Relaxed structures from a DFT study of these cases:
- tetrakis(dimethylamido)molybdenum adsorbed on a full inhibitor layer of (dimethylamino)trimethylsilane (bound by SiMe3(NMe2) → SiC5H14N* + ½ H2; 2.0 per nm²) on bare Mo(110)
- the reaction Mo(NMe2)4 → C8H23MoN4* + H* (by C-H scission; Mo(NMe2)4 = tetrakis(dimethylamido)molybdenum) at a full inhibitor layer of (dimethylamino)trimethylsilane (bound by SiMe3(NMe2) → SiC5H14N* + ½ H2; 2.0 per nm²) on bare Mo(110)
- the reaction [C5H14NSi]* + Mo(NMe2)4 → NMe2* + [C5H14NSi]Mo(NMe2)3* (Mo(NMe2)4 = tetrakis(dimethylamido)molybdenum) at a full inhibitor layer of (dimethylamino)trimethylsilane (bound by SiMe3(NMe2) → SiC5H14N* + ½ H2; 2.0 per nm²) on bare Mo(110)
- the reaction Mo(NMe2)4 → Mo(NMe2)3* + NMe2* (Mo(NMe2)4 = tetrakis(dimethylamido)molybdenum) at a full inhibitor layer of (dimethylamino)trimethylsilane (bound by SiMe3(NMe2) → SiC5H14N* + ½ H2; 2.0 per nm²) on bare Mo(110)
- tetrakis(dimethylamido)molybdenum adsorbed on a full inhibitor layer of (dimethylamino)trimethylsilane (bound by SiMe3(NMe2) → SiC5H14N* + ½ H2; 2.0 per nm²), less one molecule per cell, on bare Mo(110)
- the reaction Mo(NMe2)4 → Mo(NMe2)3* + NMe2* (Mo(NMe2)4 = tetrakis(dimethylamido)molybdenum) at a full inhibitor layer of (dimethylamino)trimethylsilane (bound by SiMe3(NMe2) → SiC5H14N* + ½ H2; 2.0 per nm²), less one molecule per cell, on bare Mo(110)

They can include metastable forms and reference structures, such as a clean host or a free molecule. Learned potentials proposed many of the starting structures, and made any amorphous part.

A slab (C15H42Mo88N3Si3), relaxed in r2SCAN+rVV10 with the first 44 atoms held:
151
Lattice="12.9631 0 0 -6.1003 11.8623 0 0 0 25" pbc="T T F"
Mo 6.482 0 6
Mo 9.15 0.539 6
Mo 11.819 1.078 6
Mo 1.525 1.618 6
Mo 4.194 2.157 6
Mo 6.863 2.696 6
Mo 9.532 3.235 6
Mo -0.762 3.774 6
Mo 1.906 4.314 6
Mo 4.575 4.853 6
Mo 7.244 5.392 6
Mo -3.05 5.931 6
Mo -0.381 6.47 6
Mo 2.288 7.01 6
Mo 4.957 7.549 6
Mo 7.625 8.088 6
Mo -2.669 8.627 6
Mo 0 9.166 6
Mo 2.669 9.706 6
Mo 5.338 10.245 6
Mo -4.957 10.784 6
Mo -2.288 11.323 6
Mo 0 0 8.223
Mo 2.669 0.539 8.223
Mo 5.338 1.078 8.223
Mo 8.007 1.618 8.223
Mo 10.676 2.157 8.223
Mo 0.381 2.696 8.223
Mo 3.05 3.235 8.223
Mo 5.719 3.774 8.223
Mo 8.388 4.314 8.223
Mo -1.906 4.853 8.223
Mo 0.763 5.392 8.223
Mo 3.431 5.931 8.223
Mo 6.1 6.47 8.223
Mo 8.769 7.01 8.223
Mo -1.525 7.549 8.223
Mo 1.144 8.088 8.223
Mo 3.813 8.627 8.223
Mo 6.482 9.166 8.223
Mo -3.813 9.706 8.223
Mo -1.144 10.245 8.223
Mo 1.525 10.784 8.223
Mo 4.194 11.323 8.223
Mo 6.476 0.005 10.442
Mo -0.759 3.76 10.412
Mo 4.575 4.85 10.443
Mo 7.608 8.1 10.436
Mo 9.146 0.528 10.465
Mo 11.817 1.071 10.456
Mo 1.535 1.619 10.467
Mo 4.17 2.132 10.489
Mo 6.878 2.707 10.471
Mo 9.539 3.24 10.464
Mo 1.898 4.315 10.462
Mo 7.244 5.394 10.468
Mo 9.908 5.91 10.468
Mo -0.389 6.459 10.467
Mo 2.297 7.029 10.456
Mo 4.96 7.541 10.451
Mo -2.679 8.616 10.467
Mo -0.003 9.18 10.456
Mo 2.675 9.712 10.47
Mo 5.331 10.225 10.458
Mo -4.937 10.802 10.489
Mo -2.287 11.318 10.464
Mo 5.35 1.082 12.582
Mo 8.022 1.629 12.573
Mo 10.709 2.193 12.578
Mo 0.361 2.673 12.598
Mo 3.089 3.276 12.623
Mo 5.711 3.775 12.59
Mo -1.947 4.892 12.619
Mo 0.778 5.417 12.559
Mo 3.43 5.911 12.588
Mo 6.128 6.432 12.566
Mo 8.762 6.972 12.581
Mo -1.475 7.571 12.624
Mo 1.144 8.1 12.588
Mo 6.472 9.157 12.577
Mo -3.815 9.694 12.573
Mo -1.129 10.254 12.558
Mo 4.171 11.368 12.623
Mo 6.813 11.834 12.582
Mo 3.818 8.577 12.706
Mo 1.561 10.736 12.667
Mo 8.353 4.235 12.781
Mo 2.675 0.553 12.863
C -2.599 6.383 14.314
C 1.908 2.386 14.378
H 9.371 6.959 14.493
H 0.875 2.847 14.562
C 2.703 11.242 14.574
H 2.582 3.25 14.677
H 3.778 11.613 14.657
H -1.864 7.11 14.761
H -3.219 9.545 14.929
H 6.08 8.409 14.991
H 8.272 0.213 15.059
N 3.976 8.616 15.114
H -1.246 10.803 15.111
N 8.463 4.317 15.213
H 5.51 10.084 15.215
N -3.185 11.632 15.221
H 4.554 6.595 15.312
H 0.768 8.245 15.253
H -4.817 10.285 15.255
H 4.824 0.687 15.397
H 9.227 2.345 15.369
H -1.504 3.076 15.392
H 6.374 4.566 15.392
H 7.291 6.076 15.422
H 2.808 6.862 15.378
H 12.64 0.347 15.548
H 7.462 2.484 15.47
C 5.335 9.046 15.505
C -3.76 10.315 15.517
C -1.776 11.607 15.639
Si 10.028 5.13 15.655
C 3.773 7.266 15.687
Si 2.73 9.787 15.727
Si 2.006 1.195 15.794
C 8.409 2.946 15.768
C 7.29 5.039 15.764
C -1.618 3.888 16.112
C 1.137 8.873 16.071
H -0.657 4.412 16.153
H 0.354 9.608 16.279
C 0.317 0.665 16.38
H 5.496 8.937 16.587
H -3.634 10.04 16.576
H -1.689 11.421 16.721
H 3.829 7.289 16.786
H -0.174 1.517 16.857
H 3.891 2.396 16.896
H 8.465 2.958 16.867
H 7.288 5.012 16.861
H 1.253 8.247 16.962
H 11.137 3.476 17.105
H 9.035 6.928 17.11
H -5.727 11.717 17.112
C 2.923 2 17.215
C 9.75 6.112 17.238
C 3.307 10.387 17.42
H 4.193 11.024 17.358
H -2.257 6.555 17.534
H 2.328 2.843 17.577
H 2.505 10.985 17.865
H 3.087 1.322 18.056
H 9.411 5.489 18.07
H 3.52 9.569 18.115

A slab (C15H42Mo88N3Si3), relaxed in r2SCAN+rVV10 with the first 44 atoms held:
151
Lattice="12.9631 0 0 -6.1003 11.8623 0 0 0 25" pbc="T T F"
Mo 6.482 0 6
Mo 9.15 0.539 6
Mo 11.819 1.078 6
Mo 1.525 1.618 6
Mo 4.194 2.157 6
Mo 6.863 2.696 6
Mo 9.532 3.235 6
Mo -0.762 3.774 6
Mo 1.906 4.314 6
Mo 4.575 4.853 6
Mo 7.244 5.392 6
Mo -3.05 5.931 6
Mo -0.381 6.47 6
Mo 2.288 7.01 6
Mo 4.957 7.549 6
Mo 7.625 8.088 6
Mo -2.669 8.627 6
Mo 0 9.166 6
Mo 2.669 9.706 6
Mo 5.338 10.245 6
Mo -4.957 10.784 6
Mo -2.288 11.323 6
Mo 0 0 8.223
Mo 2.669 0.539 8.223
Mo 5.338 1.078 8.223
Mo 8.007 1.618 8.223
Mo 10.676 2.157 8.223
Mo 0.381 2.696 8.223
Mo 3.05 3.235 8.223
Mo 5.719 3.774 8.223
Mo 8.388 4.314 8.223
Mo -1.906 4.853 8.223
Mo 0.763 5.392 8.223
Mo 3.431 5.931 8.223
Mo 6.1 6.47 8.223
Mo 8.769 7.01 8.223
Mo -1.525 7.549 8.223
Mo 1.144 8.088 8.223
Mo 3.813 8.627 8.223
Mo 6.482 9.166 8.223
Mo -3.813 9.706 8.223
Mo -1.144 10.245 8.223
Mo 1.525 10.784 8.223
Mo 4.194 11.323 8.223
Mo 6.469 0.005 10.445
Mo -0.76 3.77 10.413
Mo 7.61 8.103 10.439
Mo 2.667 9.719 10.449
Mo 9.148 0.545 10.454
Mo 11.827 1.095 10.451
Mo 1.528 1.616 10.467
Mo 4.186 2.143 10.465
Mo 6.857 2.699 10.456
Mo 9.548 3.247 10.472
Mo 1.914 4.315 10.482
Mo 4.562 4.841 10.466
Mo 7.254 5.4 10.468
Mo 9.914 5.921 10.464
Mo -0.373 6.458 10.472
Mo 2.301 7.024 10.479
Mo 4.953 7.51 10.453
Mo -2.68 8.622 10.46
Mo 0.004 9.168 10.466
Mo 5.335 10.234 10.453
Mo -4.951 10.799 10.461
Mo -2.283 11.313 10.458
Mo 5.372 1.073 12.582
Mo 8.023 1.648 12.601
Mo 10.671 2.182 12.583
Mo 3.033 3.257 12.617
Mo 5.709 3.747 12.585
Mo 8.344 4.262 12.619
Mo 0.74 5.404 12.556
Mo 6.087 6.475 12.559
Mo 8.811 7.013 12.629
Mo -1.494 7.574 12.577
Mo 6.506 9.166 12.574
Mo -3.81 9.653 12.594
Mo -1.09 10.212 12.573
Mo 1.543 10.784 12.594
Mo 4.205 11.377 12.605
Mo 6.853 11.851 12.592
Mo 2.71 0.463 12.669
Mo 0.386 2.67 12.651
Mo -1.958 4.885 12.684
Mo 1.1 8.024 12.68
Mo 3.794 8.661 12.665
Mo 3.435 5.927 12.799
C 3.155 10.279 14.117
C 9.444 5.382 14.347
C 1.588 2.824 14.546
H 8.909 6.382 14.544
H 2.694 3.057 14.641
H 8.61 4.642 14.61
H 2.131 10.339 14.582
H 6.515 11.518 14.842
H 5.809 6.645 14.886
H 0.648 7.884 14.937
H 3.809 10.679 14.907
Si 3.282 7.897 14.995
H 4.936 0.165 15.077
N 2.821 0.256 15.065
H 1.137 3.673 15.062
N 3.757 6.098 15.103
H -4.349 10.282 15.12
H 5.497 4.905 15.21
H -2.577 10.129 15.189
H 4.276 1.789 15.345
C 5.174 5.927 15.438
H -0.263 5.238 15.55
C -3.433 10.725 15.528
C 4.129 0.732 15.569
Si 1.477 1.325 15.623
C 1.491 8.008 15.65
C -0.108 0.333 15.686
H -0.908 3.612 15.746
H 11.999 1.005 15.792
H 1.949 5.296 15.837
H -1.953 7.717 15.812
H 3.377 4.285 16.105
C -0.944 4.625 16.147
C 3.006 5.313 16.085
Si -2.644 5.372 16.052
H 1.345 8.99 16.107
H 5.33 8.78 16.189
H 1.303 7.258 16.421
H 5.359 6.124 16.503
C 4.285 8.6 16.456
H 8.935 2.485 16.552
H 7.281 4.371 16.635
C -2.524 7.164 16.568
H -3.5 7.65 16.649
H -3.472 10.664 16.626
H 6.784 11.541 16.565
H 4.217 0.573 16.652
H 3.855 9.548 16.782
H 3.128 5.735 17.094
N 9.332 4.489 17.173
H -0.602 4.623 17.188
H 7.843 5.972 17.155
H 10.528 2.763 17.285
C 9.478 3.052 17.328
C 7.951 4.899 17.332
H 4.265 7.922 17.316
C 1.79 1.793 17.418
H 2.67 2.427 17.545
H -2.006 7.259 17.525
H 0.928 2.356 17.788
H 1.906 0.919 18.065
H 9.084 2.743 18.304
H 7.599 4.69 18.35

A slab (C23H66Mo89N7Si3), relaxed in r2SCAN+rVV10 with the first 44 atoms held:
188
Lattice="12.9631 0 0 -6.1003 11.8623 0 0 0 30" pbc="T T F"
Mo 6.482 0 6
Mo 9.15 0.539 6
Mo 11.819 1.078 6
Mo 1.525 1.618 6
Mo 4.194 2.157 6
Mo 6.863 2.696 6
Mo 9.532 3.235 6
Mo -0.762 3.774 6
Mo 1.906 4.314 6
Mo 4.575 4.853 6
Mo 7.244 5.392 6
Mo -3.05 5.931 6
Mo -0.381 6.47 6
Mo 2.288 7.01 6
Mo 4.957 7.549 6
Mo 7.625 8.088 6
Mo -2.669 8.627 6
Mo 0 9.166 6
Mo 2.669 9.706 6
Mo 5.338 10.245 6
Mo -4.957 10.784 6
Mo -2.288 11.323 6
Mo 0 0 8.223
Mo 2.669 0.539 8.223
Mo 5.338 1.078 8.223
Mo 8.007 1.618 8.223
Mo 10.676 2.157 8.223
Mo 0.381 2.696 8.223
Mo 3.05 3.235 8.223
Mo 5.719 3.774 8.223
Mo 8.388 4.314 8.223
Mo -1.906 4.853 8.223
Mo 0.763 5.392 8.223
Mo 3.431 5.931 8.223
Mo 6.1 6.47 8.223
Mo 8.769 7.01 8.223
Mo -1.525 7.549 8.223
Mo 1.144 8.088 8.223
Mo 3.813 8.627 8.223
Mo 6.482 9.166 8.223
Mo -3.813 9.706 8.223
Mo -1.144 10.245 8.223
Mo 1.525 10.784 8.223
Mo 4.194 11.323 8.223
Mo -0.753 3.77 10.433
Mo 4.962 7.549 10.45
Mo 7.613 8.11 10.436
Mo 0 9.175 10.45
Mo -2.29 11.318 10.447
Mo 0.38 11.861 10.444
Mo 9.14 0.527 10.458
Mo 11.816 1.082 10.453
Mo 1.53 1.622 10.465
Mo 4.19 2.132 10.45
Mo 6.883 2.711 10.476
Mo 9.53 3.255 10.496
Mo 1.89 4.311 10.46
Mo 4.58 4.837 10.453
Mo 7.252 5.408 10.464
Mo 9.909 5.926 10.477
Mo -0.387 6.458 10.476
Mo 2.303 7.018 10.455
Mo -2.673 8.626 10.466
Mo 2.673 9.716 10.461
Mo 5.334 10.222 10.456
Mo -4.948 10.799 10.469
Mo 12.951 0.008 12.573
Mo 5.325 1.063 12.563
Mo 7.965 1.625 12.621
Mo 10.734 2.2 12.567
Mo 3.023 3.286 12.585
Mo 5.68 3.802 12.569
Mo 0.756 5.397 12.596
Mo 3.453 5.963 12.577
Mo 6.126 6.436 12.557
Mo 8.782 6.994 12.594
Mo -1.46 7.62 12.648
Mo 1.191 8.104 12.561
Mo 6.498 9.176 12.586
Mo -3.807 9.711 12.587
Mo -1.116 10.256 12.561
Mo 4.182 11.361 12.588
Mo 2.634 0.516 12.712
Mo 0.384 2.684 12.655
Mo -1.992 4.925 12.672
Mo 3.815 8.577 12.7
Mo 1.569 10.745 12.682
Mo 8.383 4.246 12.813
N 8.26 2.705 14.474
C 1.544 3.329 14.508
C 9.466 5.616 14.527
H 2.67 3.536 14.579
H 8.896 6.62 14.56
C 2.793 11.253 14.562
H 3.826 11.732 14.594
H 10.393 2.636 14.72
H -0.621 7.253 14.749
H -2.2 8.158 14.765
H 6.212 3.034 14.921
H 8.682 4.912 14.887
H 6.106 8.22 14.91
H 8.285 0.191 15.002
H 1.163 4.252 14.983
H 4.795 0.389 15.105
N 4.036 8.621 15.115
H 5.691 9.947 15.084
N 2.701 0.669 15.157
H 4.39 6.544 15.239
H 12.429 0.431 15.254
H 4.279 2.079 15.287
C 9.453 2.537 15.297
C 7.123 2.652 15.396
H 2.697 7.012 15.42
C -1.491 7.554 15.375
H 0.921 8.526 15.45
C 5.441 8.937 15.429
H -2.881 10.509 15.389
H -4.624 10.814 15.401
C 4.06 1.054 15.588
H 6.916 1.62 15.726
Si 1.479 1.899 15.703
H -0.872 4.12 15.657
C 3.718 7.294 15.678
C -3.66 11.198 15.738
H 9.467 1.575 15.821
Si 2.937 9.891 15.787
Si -2.36 6.019 15.935
C -0.134 1.027 16.081
H 9.505 3.322 16.069
H -1.088 8.232 16.123
H -0.892 1.776 16.326
H 7.329 3.244 16.296
C 1.317 9.125 16.269
H 8.139 7.508 16.361
C -1.185 4.697 16.532
H 7.147 5.252 16.458
H 5.652 8.871 16.507
H 0.593 9.928 16.452
H 6.141 6.684 16.623
H 4.176 0.96 16.678
H 3.842 7.282 16.774
H -3.493 8.594 16.765
H -3.635 11.23 16.84
H -0.003 0.384 16.958
H -0.291 5.135 16.985
H 5.488 5.092 17.049
C 6.384 5.728 17.09
C 8.858 7.767 17.137
H -1.639 4.002 17.242
H 1.391 8.506 17.168
H 4.601 11.116 17.238
H 2.951 3.134 17.335
C 2.045 2.526 17.396
C 3.715 10.496 17.397
N -3.248 6.599 17.474
H 1.253 3.158 17.81
H 8.238 1.347 17.854
H 2.979 11.1 17.934
H 5.978 2.255 17.988
H 8.318 8.104 18.024
H 2.224 1.718 18.112
H -1.704 7.96 18.051
H 3.991 9.668 18.06
N 6.879 5.906 18.44
H 9.595 2.235 18.545
C -2.243 7.097 18.452
C 8.538 1.994 18.689
N 7.724 3.191 18.73
Mo 8.529 4.969 18.666
H -1.521 6.318 18.69
H 5.861 7.699 18.85
C 6.319 2.848 18.85
H 5.706 3.742 18.926
H -1.992 4.072 19.31
C 6.024 6.699 19.28
H 5.032 6.234 19.392
H -2.743 7.399 19.375
H 8.439 1.41 19.617
H 6.147 2.24 19.749
C 10.688 4.327 20.341
H 6.469 6.81 20.268
N 9.422 5.043 20.362
H -1.457 4.937 20.747
H 10.641 3.39 20.911
C 8.923 5.243 21.7
H 7.968 5.765 21.663
H 8.776 4.285 22.222
H 9.625 5.841 22.299

A slab (C23H66Mo89N7Si3), relaxed in r2SCAN+rVV10 with the first 44 atoms held:
188
Lattice="12.9631 0 0 -6.1003 11.8623 0 0 0 30" pbc="T T F"
Mo 6.482 0 6
Mo 9.15 0.539 6
Mo 11.819 1.078 6
Mo 1.525 1.618 6
Mo 4.194 2.157 6
Mo 6.863 2.696 6
Mo 9.532 3.235 6
Mo -0.762 3.774 6
Mo 1.906 4.314 6
Mo 4.575 4.853 6
Mo 7.244 5.392 6
Mo -3.05 5.931 6
Mo -0.381 6.47 6
Mo 2.288 7.01 6
Mo 4.957 7.549 6
Mo 7.625 8.088 6
Mo -2.669 8.627 6
Mo 0 9.166 6
Mo 2.669 9.706 6
Mo 5.338 10.245 6
Mo -4.957 10.784 6
Mo -2.288 11.323 6
Mo 0 0 8.223
Mo 2.669 0.539 8.223
Mo 5.338 1.078 8.223
Mo 8.007 1.618 8.223
Mo 10.676 2.157 8.223
Mo 0.381 2.696 8.223
Mo 3.05 3.235 8.223
Mo 5.719 3.774 8.223
Mo 8.388 4.314 8.223
Mo -1.906 4.853 8.223
Mo 0.763 5.392 8.223
Mo 3.431 5.931 8.223
Mo 6.1 6.47 8.223
Mo 8.769 7.01 8.223
Mo -1.525 7.549 8.223
Mo 1.144 8.088 8.223
Mo 3.813 8.627 8.223
Mo 6.482 9.166 8.223
Mo -3.813 9.706 8.223
Mo -1.144 10.245 8.223
Mo 1.525 10.784 8.223
Mo 4.194 11.323 8.223
Mo 11.812 1.08 10.449
Mo 4.188 2.129 10.447
Mo -0.745 3.773 10.432
Mo 4.58 4.838 10.448
Mo 4.962 7.551 10.449
Mo 7.616 8.114 10.43
Mo -2.292 11.318 10.446
Mo 0.375 11.858 10.447
Mo 9.136 0.523 10.466
Mo 1.529 1.623 10.464
Mo 6.881 2.71 10.474
Mo 9.533 3.253 10.494
Mo 1.895 4.309 10.457
Mo 7.252 5.41 10.461
Mo 9.912 5.921 10.462
Mo -0.383 6.461 10.473
Mo 2.299 7.017 10.461
Mo -2.667 8.632 10.456
Mo 0.005 9.178 10.452
Mo 2.67 9.713 10.466
Mo 5.33 10.225 10.463
Mo -4.95 10.803 10.469
Mo 6.135 6.439 12.547
Mo 12.953 0.011 12.572
Mo 5.322 1.063 12.564
Mo 7.934 1.63 12.627
Mo 10.728 2.193 12.557
Mo 0.371 2.684 12.641
Mo 3.02 3.29 12.578
Mo 5.674 3.806 12.559
Mo 0.748 5.399 12.621
Mo 3.453 5.962 12.574
Mo 8.804 7.006 12.574
Mo -1.474 7.618 12.595
Mo 1.175 8.093 12.584
Mo 6.508 9.178 12.59
Mo -3.798 9.715 12.587
Mo -1.118 10.249 12.579
Mo 4.17 11.359 12.603
Mo 2.634 0.52 12.724
Mo -1.968 4.939 12.688
Mo 3.829 8.562 12.698
Mo 1.57 10.745 12.696
Mo 8.4 4.251 12.78
N 8.239 2.755 14.467
C 1.502 3.386 14.476
C 9.546 5.615 14.452
H 8.955 6.614 14.48
H 2.619 3.626 14.561
C 2.777 11.145 14.613
H 10.364 2.528 14.694
H 3.809 11.615 14.666
H 8.734 4.901 14.757
H 6.204 3.166 14.9
H 1.079 4.301 14.938
H 6.196 8.347 14.857
H 8.256 0.069 15.068
H 4.812 0.54 15.146
H -1.176 7.83 15.119
N 4.105 8.547 15.099
H 5.63 10.026 15.112
H 12.474 0.388 15.233
N 2.709 0.758 15.175
H 4.245 2.217 15.272
C 9.423 2.524 15.276
H 4.715 6.535 15.28
C 7.138 2.9 15.409
H 2.966 6.781 15.385
H 1.012 8.104 15.359
C 5.476 8.985 15.41
H -4.559 10.868 15.448
H -2.807 10.629 15.476
C 4.054 1.196 15.603
Si 1.446 1.96 15.678
C 3.934 7.198 15.672
H -2.692 8.493 15.707
H 9.359 1.581 15.83
Si 2.891 9.71 15.764
C -3.616 11.296 15.791
C -1.908 7.77 15.938
C -0.149 1.047 16.038
H 6.965 1.978 15.985
H 9.547 3.325 16.025
Si -2.573 6.04 16.043
H 7.369 3.704 16.138
H 7.349 5.973 16.073
H 8.01 7.611 16.138
C 1.306 8.81 16.142
H 12.018 1.779 16.195
H 0.497 9.542 16.218
H -0.306 5.264 16.307
H -1.37 3.881 16.52
H 5.706 8.878 16.48
H 4.163 1.136 16.697
C 7.797 6.716 16.735
C -1.249 4.937 16.756
H 4.01 7.223 16.773
H -1.379 8.083 16.84
H -3.611 11.362 16.892
H -0.04 0.464 16.961
H 1.377 8.267 17.091
H 2.836 3.279 17.307
C 1.956 2.635 17.37
N 9.045 6.197 17.371
C 3.57 10.239 17.45
H 4.445 10.887 17.364
H 7.076 6.983 17.509
H 5.82 3.632 17.61
H 5.101 5.251 17.658
H 7.676 0.808 17.845
H 10.249 1.367 17.774
H 1.133 3.245 17.758
H -1.149 5.054 17.839
H -3.524 8.216 17.944
H 2.801 10.788 17.999
H 2.156 1.85 18.106
H 3.846 9.377 18.065
C 5.526 4.444 18.274
C -3.523 7.214 18.383
N 8.658 2.537 18.543
C 10.019 2.038 18.609
H 10.736 2.867 18.557
C 7.663 1.501 18.698
Mo 8.499 4.451 18.69
H 6.668 1.939 18.765
H -2.528 7 18.771
H 4.726 4.079 18.932
N 6.66 4.912 19.059
H 8.733 7.207 19.218
H 5.832 6.831 19.426
H 10.201 1.491 19.545
H 7.847 0.909 19.605
H -1.775 5.204 19.822
C 6.235 5.963 19.972
N 9.25 4.715 20.467
H 5.434 5.604 20.632
H 7.07 6.297 20.586
C -2.299 4.905 20.731
H -1.821 3.991 21.112
H 7.52 4.074 21.474
H -2.141 5.693 21.482
C 8.581 4.228 21.666
H 9.009 3.273 22.005
H 8.687 4.943 22.494

A slab (C15H42Mo88N3Si3), relaxed in r2SCAN+rVV10 with the first 44 atoms held:
151
Lattice="12.9631 0 0 -6.1003 11.8623 0 0 0 25" pbc="T T F"
Mo 6.482 0 6
Mo 9.15 0.539 6
Mo 11.819 1.078 6
Mo 1.525 1.618 6
Mo 4.194 2.157 6
Mo 6.863 2.696 6
Mo 9.532 3.235 6
Mo -0.762 3.774 6
Mo 1.906 4.314 6
Mo 4.575 4.853 6
Mo 7.244 5.392 6
Mo -3.05 5.931 6
Mo -0.381 6.47 6
Mo 2.288 7.01 6
Mo 4.957 7.549 6
Mo 7.625 8.088 6
Mo -2.669 8.627 6
Mo 0 9.166 6
Mo 2.669 9.706 6
Mo 5.338 10.245 6
Mo -4.957 10.784 6
Mo -2.288 11.323 6
Mo 0 0 8.223
Mo 2.669 0.539 8.223
Mo 5.338 1.078 8.223
Mo 8.007 1.618 8.223
Mo 10.676 2.157 8.223
Mo 0.381 2.696 8.223
Mo 3.05 3.235 8.223
Mo 5.719 3.774 8.223
Mo 8.388 4.314 8.223
Mo -1.906 4.853 8.223
Mo 0.763 5.392 8.223
Mo 3.431 5.931 8.223
Mo 6.1 6.47 8.223
Mo 8.769 7.01 8.223
Mo -1.525 7.549 8.223
Mo 1.144 8.088 8.223
Mo 3.813 8.627 8.223
Mo 6.482 9.166 8.223
Mo -3.813 9.706 8.223
Mo -1.144 10.245 8.223
Mo 1.525 10.784 8.223
Mo 4.194 11.323 8.223
Mo -0.75 3.768 10.425
Mo 7.616 8.108 10.442
Mo -0.002 9.17 10.448
Mo 6.487 0.005 10.465
Mo 9.144 0.542 10.459
Mo 11.826 1.089 10.454
Mo 1.532 1.623 10.468
Mo 4.191 2.138 10.468
Mo 6.861 2.698 10.462
Mo 9.543 3.246 10.476
Mo 1.902 4.304 10.465
Mo 4.575 4.844 10.455
Mo 7.246 5.401 10.471
Mo 9.913 5.925 10.465
Mo -0.381 6.45 10.471
Mo 2.305 7.027 10.46
Mo 4.96 7.547 10.453
Mo -2.679 8.623 10.462
Mo 2.675 9.715 10.464
Mo 5.339 10.225 10.456
Mo -4.949 10.802 10.466
Mo -2.287 11.32 10.454
Mo -0.008 0.027 12.585
Mo 5.335 1.079 12.591
Mo 8.034 1.609 12.64
Mo 10.721 2.22 12.578
Mo 3.024 3.299 12.608
Mo 5.713 3.78 12.599
Mo 8.347 4.249 12.636
Mo 0.742 5.419 12.573
Mo 3.448 5.963 12.583
Mo 6.102 6.454 12.569
Mo 8.803 7.015 12.618
Mo -1.481 7.602 12.591
Mo 1.15 8.11 12.577
Mo 6.487 9.159 12.572
Mo -3.811 9.677 12.595
Mo -1.124 10.224 12.565
Mo 1.536 10.761 12.632
Mo 4.195 11.388 12.571
Mo 2.673 0.498 12.692
Mo 0.404 2.685 12.668
Mo -1.972 4.893 12.675
Mo 3.782 8.624 12.734
C 9.447 5.406 14.349
C 2.68 11.56 14.43
H 8.985 6.451 14.529
H 3.805 11.763 14.533
C 1.56 3.158 14.577
H 8.567 4.724 14.62
H 2.653 3.47 14.656
H 4.982 0.432 14.95
H 8.382 0.618 14.914
N 2.871 0.548 15.088
H 1.086 4.014 15.086
N 3.741 8.832 15.143
H 6.678 11.819 15.053
H 4.351 2.079 15.228
H 5.805 8.369 15.192
H 0.477 8.79 15.266
H 5.438 10.102 15.279
H -2.532 10.431 15.313
H -4.295 10.581 15.298
H 4.063 6.765 15.427
H 2.358 7.238 15.418
C 4.212 1.028 15.482
C 5.118 9.115 15.615
Si 1.566 1.663 15.691
H -0.48 6.383 15.653
Si 2.581 10.149 15.664
C -3.373 11.047 15.65
H -1.098 3.484 15.766
C 3.352 7.535 15.75
C 0.024 0.628 15.898
H 7.424 6.226 15.931
H -1.735 7.598 15.856
H 12.11 1.264 16.02
Si -2.702 5.32 16.044
C 0.898 9.437 16.039
H 10.24 2.861 16.061
C -1.379 6.629 16.225
H 0.202 10.275 16.153
C 10.963 3.624 16.366
H 4.39 0.886 16.557
H 5.185 9.065 16.71
H 0.125 0 16.791
H 3.375 7.591 16.849
H -3.37 11.064 16.751
C 7.822 6.421 16.929
H 8.025 7.505 17.006
H 0.918 8.886 16.985
N 8.985 5.601 17.204
H 4.132 11.373 17.22
H -1.098 6.756 17.275
C 3.19 10.827 17.309
C 2.029 2.21 17.43
H 2.896 2.875 17.442
H -1.751 3.462 17.419
H 7.026 6.188 17.647
H 2.438 11.531 17.68
H 1.186 2.766 17.852
H 2.231 1.371 18.102
H 3.312 10.052 18.07
C 9.38 5.694 18.598
H 10.267 5.086 18.792
H -3.355 6.729 18.906
H 8.578 5.326 19.25
